Relaxed structures from a DFT study of Cd on Si's site in SiC (P63mc)

They can include metastable forms and reference structures, such as a clean host or a free molecule. Learned potentials proposed many of the starting structures, and made any amorphous part.

A periodic cell (C200CdSi199, charge -2), relaxed in DD-r2SCAN (15.1% exact exchange):
400
Lattice="15.3472 0 0 -7.6736 13.291 0 0 0 20.0951" pbc="T T T"
Si -0.001 0.001 0
Si 3.07 0.002 0
Si 6.137 0.002 0
Si 9.208 0.001 0
Si 12.277 0 0
Si -1.535 2.658 0
Si 1.536 2.659 0.002
Si 4.604 2.659 0
Si 7.671 2.659 0.002
Si 10.742 2.658 0
Si 0.001 5.317 0
Si 3.069 5.317 0
Si 6.138 5.317 0
Si 9.206 5.317 0
Si 1.535 7.974 0
Si 4.604 7.973 0.002
Si 7.672 7.974 0
Si -3.07 10.634 -0.002
Si 3.069 10.633 0
Si 6.138 10.633 0
C 0 0 1.881
C 3.07 0.001 1.881
C 6.137 0.001 1.881
C 9.207 0 1.881
C 12.277 0 1.88
C -1.535 2.659 1.881
C 1.536 2.659 1.884
C 4.604 2.659 1.884
C 7.672 2.659 1.884
C 10.742 2.659 1.881
C -3.07 5.319 1.878
C 0.001 5.318 1.881
C 3.069 5.317 1.884
C 6.138 5.317 1.884
C 9.207 5.318 1.881
C -4.605 7.975 1.881
C -1.535 7.975 1.881
C 1.534 7.974 1.881
C 4.604 7.973 1.884
C 7.673 7.974 1.881
C -6.138 10.632 1.878
C -3.07 10.633 1.881
C -0.002 10.632 1.878
C 3.068 10.632 1.881
C 6.139 10.632 1.881
Si 0 1.773 2.513
Si 3.069 1.772 2.515
Si 6.138 1.772 2.515
Si 9.207 1.773 2.513
Si 12.277 1.771 2.514
Si -1.536 4.433 2.51
Si 1.534 4.431 2.515
Si 4.604 4.431 2.515
Si 7.673 4.431 2.515
Si 10.743 4.433 2.51
Si -3.07 7.089 2.512
Si -0.001 7.089 2.513
Si 3.069 7.089 2.515
Si 6.138 7.089 2.515
Si 9.208 7.089 2.513
Si -4.604 9.747 2.512
Si -1.536 9.747 2.512
Si 1.533 9.747 2.51
Si 4.604 9.747 2.513
Si 7.675 9.747 2.51
Si -6.138 12.404 2.51
Si -3.07 12.405 2.513
Si -0.002 12.404 2.51
Si 3.07 12.406 2.514
Si 6.137 12.406 2.514
C 0 1.773 4.396
C 3.069 1.772 4.403
C 6.138 1.772 4.403
C 9.207 1.773 4.396
C 12.277 1.773 4.395
C -1.535 4.436 4.392
C 1.534 4.431 4.403
C 4.604 4.431 4.404
C 7.673 4.431 4.402
C 10.743 4.436 4.392
C -3.07 7.091 4.398
C -0.001 7.089 4.399
C 3.069 7.089 4.403
C 6.138 7.089 4.402
C 9.209 7.089 4.399
C -4.603 9.746 4.398
C -1.537 9.746 4.399
C 1.529 9.744 4.392
C 4.604 9.746 4.396
C 7.678 9.745 4.392
C -6.135 12.402 4.392
C -3.07 12.404 4.399
C -0.005 12.402 4.392
C 3.069 12.405 4.395
C 6.138 12.405 4.395
Si 12.277 0 5.042
Si -1.537 2.664 5.018
Si 1.531 2.657 5.029
Si 4.604 2.657 5.028
Si 7.676 2.657 5.029
Si 10.745 2.664 5.018
Si -3.07 5.318 5.023
Si -0.003 5.318 5.024
Si 3.068 5.317 5.028
Si 6.139 5.317 5.028
Si 9.21 5.318 5.024
Si -4.604 7.975 5.024
Si -1.536 7.975 5.024
Si 1.532 7.976 5.024
Si 4.604 7.979 5.029
Si 7.675 7.976 5.024
Si -6.138 10.633 5.023
Si -3.07 10.633 5.024
Si -0.002 10.633 5.023
Si 3.063 10.632 5.018
Si 6.144 10.632 5.018
Si -7.671 13.287 5.018
Si -4.605 13.289 5.025
Si -1.535 13.289 5.025
Si 1.531 13.287 5.018
C 3.072 -0.001 6.903
C 6.136 -0.001 6.903
C 12.277 0 6.916
C -1.535 2.674 6.881
C 1.533 2.658 6.91
C 4.604 2.658 6.909
C 7.674 2.658 6.91
C 10.742 2.674 6.881
C -3.07 5.321 6.903
C -0.001 5.32 6.903
C 3.068 5.317 6.909
C 6.139 5.317 6.909
C 9.208 5.32 6.903
C -4.604 7.976 6.905
C -1.536 7.976 6.905
C 1.531 7.973 6.903
C 4.604 7.977 6.91
C 7.676 7.974 6.903
C -6.136 10.631 6.903
C -3.07 10.632 6.905
C -0.004 10.631 6.903
C 3.055 10.625 6.881
C 6.152 10.625 6.881
C -7.66 13.284 6.881
C 1.52 13.284 6.881
Si 1.533 0.881 7.543
Si 4.604 0.883 7.538
Si 7.674 0.881 7.543
Si 10.716 0.902 7.535
Si 13.838 0.902 7.535
Si -0.006 3.546 7.542
Si 3.067 3.543 7.54
Si 6.141 3.543 7.54
Si 9.213 3.546 7.542
Si 12.277 3.54 7.53
Si -1.536 6.203 7.536
Si 1.531 6.205 7.538
Si 4.604 6.206 7.54
Si 7.676 6.205 7.538
Si 10.743 6.203 7.536
Si -3.07 8.861 7.536
Si -0.001 8.862 7.536
Si 3.065 8.865 7.543
Si 6.143 8.865 7.542
Si 9.208 8.862 7.536
Si -4.605 11.519 7.536
Si -1.535 11.519 7.536
Si 1.539 11.522 7.53
Si 4.604 11.489 7.535
Si 7.669 11.522 7.53
C 10.519 1.016 9.328
C 14.036 1.016 9.328
C 4.604 11.261 9.328
C 1.58 0.882 9.43
C 4.604 0.885 9.426
C 7.627 0.882 9.43
C 3.072 3.546 9.427
C 6.135 3.546 9.427
C 12.277 3.546 9.419
C 0.018 3.587 9.43
C 9.189 3.587 9.43
C -1.536 6.207 9.426
C 1.533 6.203 9.426
C 4.604 6.199 9.427
C 7.674 6.203 9.426
C 10.743 6.207 9.426
C 3.042 8.824 9.43
C 6.165 8.824 9.43
C -3.07 8.861 9.426
C -0.005 8.86 9.426
C 9.212 8.86 9.426
C -4.601 11.517 9.426
C -1.539 11.517 9.426
C 1.533 11.519 9.419
C 7.674 11.519 9.419
Si 0.014 0.021 10.029
Si 3.081 0 10.047
Si 6.126 0 10.047
Si 9.193 0.021 10.029
Si -1.51 2.661 10.029
Si 1.532 2.658 10.041
Si 4.604 2.657 10.044
Si 7.675 2.658 10.041
Si 10.717 2.661 10.029
Si 0.006 5.328 10.047
Si 3.068 5.317 10.044
Si 6.139 5.317 10.044
Si 9.202 5.328 10.047
Si 12.277 5.308 10.042
Si -4.604 7.976 10.045
Si -1.536 7.976 10.045
Si 1.528 7.964 10.047
Si 4.604 7.977 10.041
Si 7.679 7.964 10.047
Si -3.07 10.632 10.045
Si 0.007 10.638 10.042
Si 3.079 10.61 10.029
Si 6.128 10.61 10.029
Si 9.2 10.638 10.042
Cd 12.277 0 10.081
C -0.001 0 11.933
C 9.208 0 11.933
C -1.536 2.659 11.933
C 1.533 2.658 11.932
C 4.604 2.658 11.932
C 7.674 2.658 11.932
C 10.743 2.659 11.933
C -3.07 5.316 11.932
C -0.001 5.321 11.935
C 3.068 5.317 11.932
C 6.139 5.317 11.932
C 9.208 5.321 11.935
C -4.604 7.975 11.933
C -1.536 7.975 11.933
C 1.53 7.973 11.935
C 4.604 7.976 11.932
C 7.677 7.973 11.935
C -6.14 10.633 11.932
C -3.07 10.632 11.933
C 0 10.633 11.932
C 3.068 10.634 11.933
C 6.139 10.634 11.933
C -4.601 13.289 11.935
C -1.539 13.289 11.935
C 12.277 0 12.23
Si -0.009 1.768 12.556
Si 3.066 1.771 12.556
Si 6.141 1.771 12.556
Si 9.216 1.768 12.556
Si 12.277 1.766 12.595
Si -1.535 4.422 12.555
Si 1.532 4.429 12.556
Si 4.604 4.431 12.555
Si 7.675 4.429 12.556
Si 10.742 4.422 12.555
Si -3.07 7.086 12.556
Si -0.001 7.089 12.561
Si 3.069 7.092 12.555
Si 6.138 7.092 12.555
Si 9.208 7.089 12.561
Si -4.607 9.749 12.556
Si -1.533 9.749 12.556
Si 1.542 9.751 12.555
Si 4.604 9.757 12.556
Si 7.666 9.751 12.555
Si -6.147 12.41 12.555
Si -3.07 12.405 12.561
Si 0.007 12.41 12.555
Si 3.074 12.408 12.595
Si 6.133 12.408 12.595
C 4.604 4.431 14.449
C -0.003 1.771 14.457
C 3.069 1.773 14.451
C 6.138 1.773 14.45
C 9.21 1.771 14.457
C 12.277 1.806 14.495
C -1.533 4.435 14.453
C 1.534 4.431 14.451
C 7.673 4.431 14.451
C 10.74 4.435 14.453
C -3.07 7.09 14.45
C -0.001 7.089 14.454
C 3.069 7.089 14.45
C 6.138 7.089 14.45
C 9.208 7.089 14.454
C -4.604 9.747 14.45
C -1.536 9.747 14.45
C 1.531 9.743 14.453
C 4.604 9.75 14.457
C 7.676 9.743 14.453
C -6.134 12.405 14.453
C -3.07 12.405 14.454
C -0.006 12.405 14.453
C 3.04 12.389 14.495
C 6.167 12.389 14.495
Si 12.277 0 15.048
Si 3.069 0 15.068
Si 6.138 0 15.068
Si -1.536 2.665 15.083
Si 1.531 2.657 15.068
Si 4.604 2.658 15.067
Si 7.677 2.656 15.068
Si 10.743 2.665 15.083
Si -3.07 5.316 15.067
Si -0.001 5.317 15.068
Si 3.068 5.317 15.067
Si 6.139 5.317 15.067
Si 9.209 5.317 15.068
Si -4.604 7.975 15.068
Si -1.536 7.975 15.068
Si 1.534 7.976 15.068
Si 4.604 7.979 15.068
Si 7.674 7.976 15.068
Si -6.14 10.634 15.067
Si -3.07 10.633 15.068
Si 0 10.634 15.067
Si 3.063 10.631 15.083
Si 6.144 10.631 15.083
Si -7.669 13.288 15.083
Si 1.529 13.288 15.083
C 0.006 0.003 16.968
C 3.07 0.002 16.956
C 6.138 0.002 16.956
C 9.201 0.003 16.968
C 12.277 0 16.955
C -1.53 2.663 16.968
C 1.536 2.66 16.957
C 4.604 2.659 16.955
C 7.671 2.66 16.957
C 10.737 2.663 16.968
C -3.07 5.317 16.956
C 0.001 5.317 16.956
C 3.069 5.317 16.955
C 6.138 5.317 16.955
C 9.206 5.317 16.956
C -4.605 7.975 16.955
C -1.535 7.975 16.955
C 1.535 7.974 16.956
C 4.604 7.973 16.957
C 7.672 7.974 16.956
C -6.139 10.633 16.956
C -3.07 10.633 16.955
C -0.001 10.633 16.956
C 3.068 10.626 16.968
C 6.139 10.626 16.968
Si 1.536 0.888 17.588
Si 4.604 0.887 17.582
Si 7.672 0.888 17.588
Si 10.744 0.886 17.584
Si 13.81 0.886 17.584
Si 0.002 3.545 17.587
Si 3.069 3.545 17.582
Si 6.138 3.545 17.582
Si 9.205 3.545 17.587
Si 12.277 3.544 17.586
Si -1.535 6.202 17.581
Si 1.535 6.203 17.582
Si 4.604 6.203 17.582
Si 7.673 6.203 17.582
Si 10.742 6.202 17.581
Si -3.07 8.861 17.582
Si 0 8.861 17.581
Si 3.07 8.859 17.588
Si 6.137 8.859 17.588
Si 9.207 8.861 17.581
Si -4.605 11.52 17.581
Si -1.535 11.52 17.581
Si 1.535 11.52 17.586
Si 4.604 11.521 17.584
Si 7.672 11.52 17.586
C 1.536 0.888 19.477
C 4.604 0.888 19.473
C 7.671 0.888 19.477
C 10.742 0.887 19.475
C 13.812 0.887 19.475
C 0.002 3.546 19.477
C 3.07 3.545 19.474
C 6.137 3.545 19.474
C 9.205 3.546 19.477
C 12.277 3.546 19.476
C -1.534 6.203 19.472
C 1.535 6.202 19.473
C 4.604 6.202 19.474
C 7.672 6.202 19.473
C 10.742 6.203 19.472
C -3.07 8.861 19.472
C 0 8.86 19.472
C 3.069 8.858 19.477
C 6.138 8.858 19.477
C 9.207 8.86 19.472
C -4.604 11.52 19.472
C -1.536 11.52 19.472
C 1.533 11.519 19.476
C 4.604 11.519 19.475
C 7.674 11.519 19.476
Si -3.07 5.317 20.093
Si -4.605 7.975 20.093
Si -1.535 7.975 20.093
Si -6.139 10.633 20.093
Si -0.001 10.633 20.093

A periodic cell (C200CdSi199, net moment 2 μB), relaxed in r2SCAN:
400
Lattice="15.3893 0 0 -7.6947 13.3275 0 0 0 20.1545" pbc="T T T"
Si 0 0 0
Si 12.311 0 0
Si -1.539 2.666 0
Si 1.538 2.666 0
Si 10.772 2.666 0
Si -3.078 5.331 0
Si -0.001 5.331 0
C 6.155 5.073 1.774
C 4.392 8.126 1.774
C 7.918 8.126 1.774
C -0.001 0.003 1.89
C 3.079 -0.001 1.886
C 9.231 -0.001 1.886
C 12.311 0.003 1.89
C 4.606 2.635 1.883
C 7.705 2.635 1.883
C -1.539 2.666 1.89
C 1.536 2.665 1.89
C 10.774 2.665 1.89
C -3.077 5.33 1.89
C -0.002 5.33 1.89
C 3.076 5.33 1.89
C 9.235 5.33 1.89
C -4.586 8.003 1.883
C -1.539 7.999 1.886
C 1.507 8.003 1.883
C -6.135 10.687 1.883
C -3.075 10.665 1.887
C -0.004 10.665 1.887
C 3.056 10.687 1.883
C 6.155 10.664 1.89
C -1.539 13.324 1.887
Si -0.003 1.779 2.522
Si 3.068 1.769 2.524
Si 6.155 1.769 2.521
Si 9.242 1.769 2.524
Si 12.313 1.779 2.522
Si -1.539 4.441 2.522
Si 1.535 4.441 2.523
Si 4.599 4.414 2.526
Si 7.712 4.414 2.526
Si 10.775 4.441 2.523
Si -3.067 7.105 2.524
Si -0.012 7.105 2.524
Si 3.043 7.108 2.526
Si 9.267 7.108 2.526
Si -4.61 9.778 2.521
Si -1.539 9.775 2.52
Si 1.531 9.778 2.521
Si 4.6 9.804 2.526
Si 7.711 9.804 2.526
Si -3.077 12.439 2.52
Si -0.002 12.439 2.52
Si 6.155 12.443 2.523
Si -6.154 12.451 2.524
Si 3.075 12.451 2.524
Cd 6.155 7.108 2.556
C -0.001 1.778 4.417
C 3.077 1.777 4.418
C 6.155 1.776 4.416
C 9.234 1.777 4.418
C 12.311 1.778 4.417
C -1.539 4.443 4.417
C 1.539 4.443 4.418
C 4.621 4.444 4.42
C 7.69 4.444 4.42
C 10.771 4.443 4.418
C -3.078 7.108 4.418
C -0.001 7.108 4.418
C 3.08 7.112 4.42
C 9.231 7.112 4.42
C -4.616 9.775 4.416
C -1.539 9.774 4.416
C 1.537 9.775 4.416
C 4.615 9.77 4.42
C 7.696 9.77 4.42
C -6.156 12.44 4.418
C -3.078 12.439 4.416
C -0.001 12.439 4.416
C 3.077 12.44 4.418
C 6.155 12.439 4.418
C 6.155 7.109 4.674
Si -0.001 0 5.041
Si 3.078 0 5.042
Si 6.155 0 5.04
Si 9.233 0 5.042
Si 12.311 0 5.041
Si -1.539 2.666 5.041
Si 1.538 2.666 5.041
Si 4.618 2.667 5.043
Si 7.693 2.667 5.043
Si 10.772 2.666 5.041
Si -3.079 5.331 5.041
Si 0 5.331 5.041
Si 3.081 5.334 5.042
Si 9.229 5.334 5.042
Si -4.619 7.998 5.043
Si -1.539 7.997 5.042
Si 1.54 7.998 5.043
Si -6.156 10.661 5.043
Si -3.078 10.663 5.04
Si -0.001 10.663 5.04
Si 3.077 10.661 5.043
Si 6.155 10.658 5.042
Si 6.155 5.335 5.091
Si 4.619 7.995 5.092
Si 7.691 7.995 5.092
C -0.001 0 6.93
C 3.078 0 6.93
C 6.155 0 6.929
C 9.233 0 6.93
C 12.311 0 6.93
C -1.539 2.666 6.929
C 1.539 2.666 6.93
C 4.617 2.663 6.933
C 7.694 2.663 6.933
C 10.772 2.666 6.93
C -3.079 5.332 6.93
C 0 5.332 6.93
C 3.079 5.332 6.932
C 9.232 5.332 6.932
C -4.615 7.999 6.933
C -1.539 7.997 6.93
C 1.536 7.999 6.933
C -6.153 10.664 6.933
C -3.078 10.663 6.929
C -0.001 10.663 6.929
C 3.075 10.664 6.933
C 6.155 10.661 6.932
C 6.155 5.307 6.975
C 4.595 8.009 6.975
C 7.716 8.009 6.975
Si 1.538 0.889 7.559
Si 4.616 0.888 7.561
Si 7.695 0.888 7.561
Si 10.772 0.889 7.559
Si 13.85 0.889 7.559
Si 6.155 3.544 7.581
Si 0 3.555 7.559
Si 3.079 3.555 7.561
Si 9.232 3.555 7.561
Si 12.311 3.555 7.559
Si -1.539 6.22 7.559
Si 1.539 6.221 7.561
Si 4.617 6.22 7.575
Si 7.694 6.22 7.575
Si 10.771 6.221 7.561
Si -3.077 8.885 7.561
Si -0.002 8.885 7.561
Si 3.068 8.891 7.581
Si 6.155 8.885 7.575
Si 9.242 8.891 7.581
Si 4.616 11.55 7.561
Si 7.695 11.55 7.561
Si -4.617 11.552 7.561
Si -1.539 11.551 7.559
Si 1.538 11.552 7.561
C 1.538 0.889 9.455
C 4.616 0.888 9.456
C 7.694 0.888 9.456
C 10.772 0.889 9.455
C 13.85 0.889 9.455
C 6.155 3.545 9.471
C -0.001 3.554 9.455
C 3.078 3.554 9.457
C 9.233 3.554 9.457
C 12.311 3.554 9.455
C -1.539 6.22 9.455
C 1.538 6.221 9.457
C 4.615 6.219 9.468
C 7.696 6.219 9.468
C 10.772 6.221 9.457
C -3.077 8.886 9.456
C -0.002 8.886 9.456
C 3.069 8.89 9.471
C 6.155 8.887 9.468
C 9.241 8.89 9.471
C -4.616 11.552 9.456
C -1.539 11.551 9.454
C 1.537 11.552 9.456
C 4.616 11.551 9.457
C 7.695 11.551 9.457
Si -0.001 0.001 10.077
Si 3.078 0 10.077
Si 6.155 0 10.077
Si 9.233 0 10.077
Si 12.311 0.001 10.077
Si -1.539 2.666 10.077
Si 1.538 2.666 10.077
Si 4.615 2.663 10.083
Si 7.695 2.663 10.083
Si 10.772 2.666 10.077
Si -3.078 5.331 10.077
Si -0.001 5.331 10.077
Si 3.076 5.331 10.081
Si 6.155 5.328 10.083
Si 9.234 5.331 10.081
Si -4.614 7.998 10.083
Si -1.539 7.997 10.077
Si 1.535 7.998 10.083
Si 4.614 7.998 10.083
Si 7.697 7.998 10.083
Si -6.154 10.665 10.083
Si -3.078 10.663 10.077
Si -0.001 10.663 10.077
Si 3.075 10.665 10.083
Si 6.155 10.664 10.081
C -0.001 0.001 11.966
C 3.077 0.001 11.966
C 6.155 0 11.966
C 9.233 0.001 11.966
C 12.311 0.001 11.966
C -1.539 2.666 11.966
C 1.537 2.666 11.966
C 4.614 2.664 11.97
C 7.696 2.664 11.97
C 10.773 2.666 11.966
C -3.078 5.331 11.966
C -0.001 5.331 11.966
C 3.076 5.33 11.969
C 6.155 5.33 11.971
C 9.235 5.33 11.969
C -4.615 7.996 11.97
C -1.539 7.997 11.966
C 1.536 7.996 11.97
C 4.615 7.998 11.971
C 7.695 7.998 11.971
C -6.156 10.665 11.97
C -3.078 10.663 11.966
C -0.001 10.663 11.966
C 3.077 10.665 11.97
C 6.155 10.665 11.969
Si -0.001 1.778 12.596
Si 3.075 1.777 12.596
Si 6.155 1.777 12.596
Si 9.235 1.777 12.596
Si 12.311 1.778 12.596
Si -1.539 4.442 12.596
Si 1.537 4.442 12.597
Si 4.615 4.442 12.597
Si 7.695 4.442 12.597
Si 10.773 4.442 12.597
Si -3.077 7.107 12.596
Si -0.002 7.107 12.596
Si 3.076 7.108 12.597
Si 6.155 7.108 12.597
Si 9.234 7.108 12.597
Si -4.617 9.774 12.596
Si -1.539 9.774 12.595
Si 1.538 9.774 12.596
Si 4.616 9.775 12.597
Si 7.694 9.775 12.597
Si -6.157 12.442 12.596
Si -3.079 12.44 12.595
Si 0 12.44 12.595
Si 3.078 12.442 12.596
Si 6.155 12.441 12.597
C -0.001 1.778 14.492
C 3.074 1.777 14.49
C 6.155 1.777 14.49
C 9.236 1.777 14.49
C 12.312 1.778 14.492
C -1.539 4.442 14.492
C 1.537 4.442 14.492
C 4.615 4.442 14.491
C 7.695 4.442 14.491
C 10.774 4.442 14.492
C -3.076 7.106 14.49
C -0.003 7.106 14.49
C 3.076 7.108 14.491
C 6.155 7.108 14.491
C 9.234 7.108 14.491
C -4.617 9.774 14.49
C -1.539 9.773 14.491
C 1.538 9.774 14.49
C 4.616 9.775 14.491
C 7.694 9.775 14.491
C -6.157 12.442 14.49
C -3.079 12.44 14.491
C 0 12.44 14.491
C 3.078 12.442 14.49
C 6.155 12.441 14.492
Si -0.001 0.002 15.114
Si 3.076 0.001 15.112
Si 6.155 0 15.112
Si 9.234 0.001 15.112
Si 12.311 0.002 15.114
Si -1.539 2.666 15.115
Si 1.537 2.666 15.114
Si 4.613 2.664 15.108
Si 7.697 2.664 15.108
Si 10.773 2.666 15.114
Si -3.077 5.331 15.114
Si -0.001 5.331 15.114
Si 3.076 5.331 15.112
Si 6.155 5.331 15.11
Si 9.235 5.331 15.112
Si -4.614 7.995 15.108
Si -1.539 7.996 15.113
Si 1.535 7.995 15.108
Si 4.616 7.997 15.11
Si 7.695 7.997 15.11
Si -6.156 10.666 15.108
Si -3.078 10.663 15.112
Si -0.001 10.663 15.112
Si 3.077 10.666 15.108
Si 6.155 10.664 15.112
C -0.001 0.001 17.004
C 3.077 0.001 17.001
C 6.155 0 17.001
C 9.234 0.001 17.001
C 12.311 0.001 17.004
C -1.539 2.666 17.005
C 1.538 2.666 17.004
C 4.611 2.662 16.994
C 7.699 2.662 16.994
C 10.773 2.666 17.004
C -3.078 5.331 17.004
C -0.001 5.331 17.004
C 3.075 5.33 17
C 6.155 5.328 16.998
C 9.235 5.33 17
C -4.611 7.995 16.994
C -1.539 7.996 17.001
C 1.533 7.995 16.994
C 4.614 7.998 16.998
C 7.697 7.998 16.998
C -6.155 10.669 16.994
C -3.078 10.663 17.001
C -0.001 10.663 17.001
C 3.076 10.669 16.994
C 6.155 10.665 17
Si 1.538 0.889 17.634
Si 4.616 0.887 17.629
Si 7.695 0.887 17.629
Si 10.772 0.889 17.634
Si 13.85 0.889 17.635
Si 6.155 3.542 17.611
Si -0.001 3.554 17.635
Si 3.077 3.554 17.631
Si 9.233 3.554 17.631
Si 12.311 3.554 17.635
Si -1.539 6.22 17.634
Si 1.538 6.22 17.631
Si 4.614 6.218 17.624
Si 7.697 6.218 17.624
Si 10.773 6.22 17.631
Si -3.077 8.886 17.629
Si -0.002 8.886 17.629
Si 3.067 8.892 17.611
Si 6.155 8.888 17.624
Si 9.244 8.892 17.611
Si -4.616 11.552 17.629
Si -1.539 11.551 17.631
Si 1.537 11.552 17.629
Si 4.616 11.552 17.631
Si 7.695 11.552 17.631
C 1.538 0.889 19.531
C 4.615 0.884 19.525
C 7.695 0.884 19.525
C 10.772 0.889 19.531
C 13.85 0.889 19.531
C 6.155 3.525 19.491
C 0 3.554 19.531
C 3.078 3.554 19.529
C 9.233 3.554 19.529
C 12.311 3.554 19.531
C -1.539 6.22 19.531
C 1.538 6.221 19.529
C 4.614 6.219 19.519
C 7.696 6.219 19.519
C 10.772 6.221 19.529
C -3.074 8.887 19.525
C -0.005 8.887 19.525
C 3.052 8.9 19.491
C 6.155 8.888 19.519
C 9.258 8.9 19.492
C -4.614 11.554 19.525
C -1.539 11.551 19.527
C 1.535 11.554 19.525
C 4.616 11.551 19.529
C 7.695 11.551 19.529
Si 4.616 2.659 20.145
Si 7.694 2.659 20.145
Si 6.155 5.306 20.106
Si -4.611 8 20.145
Si 1.533 8 20.145
Si 4.595 8.009 20.106
Si 7.716 8.009 20.106
Si -6.151 10.666 20.145
Si 3.072 10.666 20.145
Si 3.077 0 20.151
Si 6.155 -0.001 20.151
Si 9.233 0 20.151
Si 3.078 5.332 20.152
Si 9.232 5.332 20.152
Si -1.539 7.997 20.151
Si -3.077 10.663 20.151
Si -0.002 10.663 20.151
Si 6.155 10.661 20.152
